Relaxed surfaces of Se9Be9O37 (P1)

Miller indices refer to the conventional cell with roughly a = 8.3 Å, b = 8.3 Å, c = 11.1 Å, alpha = 73.4°, beta = 80.5°, gamma = 79.5°. A slab's termination, or an adsorbate's site, needn't be the most stable one. Unless it was free, the lattice is the bulk crystal's, which may come from another functional.

A (011) slab (18 Be, 74 O and 18 Se atoms), relaxed in r2SCAN with the first 48 atoms held:
110
Lattice="8.2146 0 0 -0.1774 11.9234 0 0 0 28.6112" pbc="T T F"
O 3.509 0.806 11.288
O 0.801 4.708 11.358
O 6.813 6.105 11.434
O 6.135 8.676 11.405
O 4.007 10.172 11.45
O 3.582 7.597 11.641
O 3.273 3.844 11.785
O 6.034 0.227 11.88
O 6.581 3.554 11.875
O 0.43 8.081 11.936
O 0.981 11.503 11.859
Se 3.189 7.332 13.206
Be 3.316 4.398 13.296
Be 6.198 0.657 13.441
Se 6.129 3.619 13.449
O 2.552 5.847 13.423
Be 0.562 8.562 13.491
Se 0.591 11.551 13.451
O 4.864 4.634 13.703
O 7.791 0.708 13.766
O 2.191 8.474 13.808
O 5.627 2.119 13.879
O 0.064 10.055 13.873
O 4.691 7.32 14.083
O 2.516 3.367 14.245
O 2.08 0.092 14.323
O 7.409 4.175 14.309
O 5.17 11.521 14.322
O 7.91 7.537 14.386
O 4.954 8.714 14.366
Se 2.129 3.478 15.837
Be 2.172 0.577 15.886
Be 7.61 4.587 15.875
Se 4.81 11.649 15.916
Se 7.607 7.543 16.001
Be 4.945 8.756 15.95
O 1.003 4.631 16.137
O 3.752 0.764 16.213
O 1.506 2.018 16.262
O 7.048 6.038 16.354
O 6.493 8.631 16.505
O 4.358 10.175 16.467
O 4 7.57 16.601
O 6.325 0.296 16.682
O 6.82 3.464 16.737
O 3.482 3.881 16.676
O 0.788 7.937 16.776
O 1.212 11.384 16.77
O 3.686 7.733 6.894
O 0.841 11.542 6.876
O 6.507 3.687 6.951
Se 3.259 7.817 8.414
Se 0.423 11.64 8.398
Se 6.081 3.77 8.472
O 7.636 0.868 8.673
O 1.987 8.864 8.686
O 4.871 4.888 8.752
Be 6.155 0.952 9.012
Be 3.368 4.978 8.968
O 2.694 6.358 9.029
Be 0.5 8.872 9.008
O 7.973 10.22 9.011
O 5.462 2.327 9.076
O 2.416 3.774 9.339
O 1.865 0.132 9.38
O 4.488 8.379 9.374
O 7.324 4.248 9.453
O 7.853 7.651 9.508
O 5.075 11.665 9.47
Be 1.931 0.637 10.887
Se 1.912 3.593 10.899
Be 4.559 8.709 10.932
Be 7.413 4.641 10.994
Se 4.541 11.66 11.033
O 1.257 2.113 11.117
Se 7.33 7.613 11.073
Be 3.563 4.433 18.213
Se 3.55 7.414 18.171
Be 6.416 0.546 18.303
Se 6.35 3.506 18.308
Be 0.853 8.442 18.318
Se 0.774 11.377 18.347
O 2.914 5.925 18.403
O 5.157 4.594 18.58
O 2.447 8.53 18.639
O 8.019 0.571 18.699
O 5.828 2.023 18.74
O 0.175 9.882 18.661
O 2.702 3.397 19.063
O 4.877 7.582 19.143
O 5.379 11.416 19.084
O 7.667 3.897 19.218
O 0.014 7.358 19.152
O 2.107 11.667 19.252
Be 5.192 8.57 20.296
Be 8.122 4.704 20.46
Be 2.564 0.457 20.651
Se 2.485 3.324 20.71
O 4.363 9.763 20.74
Se 7.876 7.449 20.772
Se 5.147 11.28 20.755
O 1.815 1.818 20.953
O 6.55 8.417 21.019
O 4.037 0.374 21.119
O 1.251 4.377 21.106
O 7.354 5.899 21.088
O 3.786 3.655 21.56
O 0.869 7.979 21.674
O 0.598 10.66 21.666
O 1.521 11.398 21.959
